Relaxed surfaces of TiNb4In (Cmmm)

Miller indices refer to the conventional cell with roughly a = 4.6 Å, b = 13.9 Å, c = 3.4 Å. A slab's termination, or an adsorbate's site, needn't be the most stable one. Unless it was free, the lattice is the bulk crystal's, which may come from another functional.

A (010) slab (4 In, 16 Nb and 4 Ti atoms), relaxed in r2SCAN with the first 8 atoms held:
24
Lattice="5.745 0 0 -1.6597 5.5 0 0 0 26.3887" pbc="T T F"
Nb 0 0 11.877
Nb 2.043 2.75 11.877
Nb 2.872 0 12.072
Nb -0.83 2.75 12.072
In 1.021 1.375 14.316
Ti 3.894 1.375 14.316
Ti 0.191 4.125 14.316
In 3.064 4.125 14.316
In 2.871 0.001 7.332
In 4.913 2.751 7.332
Ti 5.741 0.003 7.452
Ti 2.038 2.753 7.452
Nb 1.019 1.377 9.6
Nb 3.061 4.127 9.6
Nb 3.89 1.378 9.839
Nb 0.188 4.128 9.839
Nb 2.871 0.001 16.582
Nb 4.914 2.751 16.582
Nb -0.001 0 16.727
Nb 2.042 2.75 16.727
Nb 3.892 1.376 18.789
Nb 0.19 4.126 18.789
Nb 1.021 1.376 18.887
Nb 3.063 4.126 18.887

A (131) slab (6 In, 24 Nb and 6 Ti atoms), relaxed in r2SCAN:
36
Lattice="5.745 0 0 0.1917 8.0615 0 0 0 26.7272" pbc="T T F"
In 4.666 5.299 7.134
Nb 5.535 0.117 7.547
Nb 0.737 2.707 7.53
Ti 1.797 5.3 7.536
Nb 2.883 8.034 7.599
Nb 3.619 2.521 7.651
Ti 3.887 6.666 9.68
Nb 1.803 1.391 9.798
Nb 5.687 3.947 9.835
Nb 2.815 4.04 9.79
Nb 4.69 1.255 9.868
In 0.998 6.698 9.868
Nb 3.883 2.797 12.14
Nb 4.901 5.438 12.126
In 3.069 8.04 12.14
Ti 5.736 0.028 12.231
Nb 1.006 2.653 12.215
Nb 2.031 5.264 12.259
Ti 2.052 1.379 14.497
Nb 0.204 4.204 14.469
Nb 1.229 6.816 14.513
In 4.911 1.429 14.588
Nb 3.078 4.031 14.602
Nb 4.097 6.671 14.589
Nb 0.239 0.016 16.93
Nb 3.098 0.152 16.86
In 1.236 2.77 16.86
Nb 5.164 5.429 16.938
Nb 2.292 5.522 16.892
Ti 4.091 2.803 17.046
Nb 5.096 1.435 19.128
Nb 4.36 6.947 19.079
Nb 2.251 1.288 19.182
Ti 0.437 4.17 19.193
Nb 1.498 6.762 19.199
In 3.313 4.17 19.593

A (100) slab (10 In, 40 Nb and 10 Ti atoms), relaxed in r2SCAN:
60
Lattice="6.8512 0 0 3.4256 13.8526 0 0 0 24.0042" pbc="T T F"
In 5.132 6.931 7.286
In 8.558 6.931 7.286
Ti 0.001 0.003 7.377
Ti 3.426 0.003 7.377
Nb 1.696 2.289 7.484
Nb 5.122 2.289 7.484
Nb 3.42 4.426 7.514
Nb 6.846 4.426 7.514
Nb 3.419 9.427 7.515
Nb 6.844 9.427 7.515
Nb 5.125 11.561 7.486
Nb 8.55 11.561 7.486
In 1.715 0.001 9.696
In 5.141 0.001 9.696
Nb 3.424 2.37 9.72
Nb 6.85 2.37 9.72
Nb 1.713 4.657 9.675
Nb 5.138 4.657 9.675
Ti 3.423 6.923 9.661
Ti 6.849 6.923 9.661
Nb 5.136 9.196 9.675
Nb 8.561 9.196 9.675
Nb 3.422 11.485 9.717
Nb 6.848 11.485 9.717
Ti 0 0 12.002
Ti 3.426 0 12.002
Nb 1.714 2.247 12.002
Nb 5.14 2.247 12.002
Nb 3.426 4.504 12.003
Nb 6.851 4.504 12.003
In 1.713 6.926 12.002
In 5.138 6.926 12.002
Nb 3.426 9.348 12.001
Nb 6.851 9.348 12.001
Nb 5.137 11.605 12.002
Nb 8.563 11.605 12.002
Nb 3.429 2.367 14.287
Nb 6.854 2.367 14.287
Nb 1.715 4.656 14.329
Nb 5.141 4.656 14.329
Ti 3.428 6.929 14.343
Ti 6.853 6.929 14.343
Nb 5.138 9.195 14.329
Nb 8.564 9.195 14.329
Nb 3.427 11.483 14.284
Nb 6.853 11.483 14.284
In 5.136 13.851 14.308
In 8.562 13.851 14.308
Nb 1.727 2.291 16.518
Nb 5.152 2.291 16.518
Nb 3.433 4.425 16.489
Nb 6.858 4.425 16.489
Nb 3.431 9.426 16.49
Nb 6.856 9.426 16.49
Nb 5.155 11.563 16.521
Nb 8.58 11.563 16.521
Ti 3.425 13.849 16.627
Ti 6.851 13.849 16.627
In 1.719 6.921 16.719
In 5.144 6.921 16.719

A (151) slab (12 In, 48 Nb and 12 Ti atoms, net moment 1.3 μB), relaxed in r2SCAN:
72
Lattice="5.745 0 0 1.2774 19.5184 0 0 0 26.4904" pbc="T T F"
In 2.918 0.08 7.344
Ti 0.067 0.154 7.502
Nb 4.719 2.519 8.13
Nb 2.403 12.233 8.248
Nb 1.811 2.68 8.274
Nb 5.349 12.364 8.337
Nb 3.735 4.994 8.724
Nb 1.414 14.699 8.7
Nb 0.905 5.118 8.818
Nb 4.348 14.799 8.797
In 2.698 7.85 9.05
In 6.094 17.505 9.131
Ti 5.579 7.743 9.322
Ti 3.23 17.539 9.289
Nb 0.998 0.612 9.968
Nb 4.454 10.343 9.963
Nb 1.55 10.433 10.04
Nb 3.891 0.705 10.099
Nb 3.425 12.945 10.642
Nb 5.726 3.217 10.652
Nb 2.864 3.309 10.726
Nb 6.315 13.041 10.74
Ti 1.847 5.927 11.206
Ti 5.286 15.663 11.216
In 4.703 5.892 11.308
In 2.412 15.636 11.279
Nb 0.797 8.457 11.862
Nb 4.301 18.202 11.863
Nb 3.693 8.576 11.966
Nb 1.429 18.327 11.995
Nb 2.063 1.238 12.543
Nb 5.531 10.986 12.561
Nb 4.93 1.368 12.672
Nb 2.665 11.111 12.664
In 1.057 3.965 13.245
Ti 1.625 13.69 13.23
In 4.497 13.689 13.245
Ti 3.93 3.963 13.261
Nb 2.89 6.543 13.827
Nb 6.369 16.286 13.818
Nb 5.768 6.668 13.93
Nb 3.492 16.416 13.947
Nb 1.861 9.077 14.525
Nb 5.403 18.845 14.495
Nb 4.757 9.197 14.628
Nb 2.531 18.97 14.628
In 3.143 2.018 15.211
In 0.851 11.761 15.182
Ti 0.268 1.99 15.275
Ti 3.708 11.726 15.285
Nb 4.984 4.613 15.75
Nb 2.13 4.709 15.848
Nb 2.69 14.345 15.765
Nb 5.573 14.437 15.839
Nb 1.663 16.948 16.391
Nb 4.005 7.221 16.451
Nb 1.1 7.311 16.527
Nb 4.556 17.042 16.522
Ti 2.325 0.115 17.201
Ti 5.72 9.911 17.168
In 5.205 0.149 17.359
In 2.856 9.803 17.44
Nb 1.206 2.854 17.693
Nb 4.649 12.536 17.673
Nb 4.141 2.955 17.791
Nb 1.819 12.659 17.766
Nb 5.95 5.289 18.153
Nb 3.151 5.421 18.242
Nb 3.744 14.974 18.216
Nb 6.581 15.135 18.36
Ti 5.487 17.499 18.988
In 2.636 17.574 19.146
